Relaxed crystal structures

Cu3PaTe4 (P-43m), relaxed in r2SCAN:
{"group": "P-43m", "cell": {"a": 6.148}, "sites": [["Cu", "3c", 0, 0.5, 0.5], ["Pa", "1b", 0.5, 0.5, 0.5], ["Te", "4e", 0.2314, 0.2314, 0.2314]]}

NaCuTe (P-43m), relaxed in r2SCAN:
{"group": "P-43m", "cell": {"a": 6.88}, "sites": [["Na", "3c", 0, 0.5, 0.5], ["Na", "1b", 0.5, 0.5, 0.5], ["Cu", "4e", 0.8703, 0.8703, 0.8703], ["Te", "4e", 0.2284, 0.2284, 0.2284]]}

NaCuTe (P-43m), relaxed in r2SCAN:
{"group": "P-43m", "cell": {"a": 7.331}, "sites": [["Na", "3d", 0.5, 0, 0], ["Na", "1b", 0.5, 0.5, 0.5], ["Cu", "4e", 0.8802, 0.8802, 0.8802], ["Te", "4e", 0.2176, 0.2176, 0.2176]]}

Cu3GaHfSe4 (P-43m), relaxed in r2SCAN:
{"group": "P-43m", "cell": {"a": 6.032}, "sites": [["Cu", "3c", 0, 0.5, 0.5], ["Ga", "1a", 0, 0, 0], ["Hf", "1b", 0.5, 0.5, 0.5], ["Se", "4e", 0.2632, 0.2632, 0.2632]]}

Cu3GaTiSe4 (P-43m), relaxed in r2SCAN:
{"group": "P-43m", "cell": {"a": 5.895}, "sites": [["Cu", "3c", 0, 0.5, 0.5], ["Ga", "1a", 0, 0, 0], ["Ti", "1b", 0.5, 0.5, 0.5], ["Se", "4e", 0.2666, 0.2666, 0.2666]]}

Cu3ScGeSe4 (P-43m), relaxed in r2SCAN:
{"group": "P-43m", "cell": {"a": 5.925}, "sites": [["Cu", "3c", 0, 0.5, 0.5], ["Ge", "1a", 0, 0, 0], ["Sc", "1b", 0.5, 0.5, 0.5], ["Se", "4e", 0.2574, 0.2574, 0.2574]]}
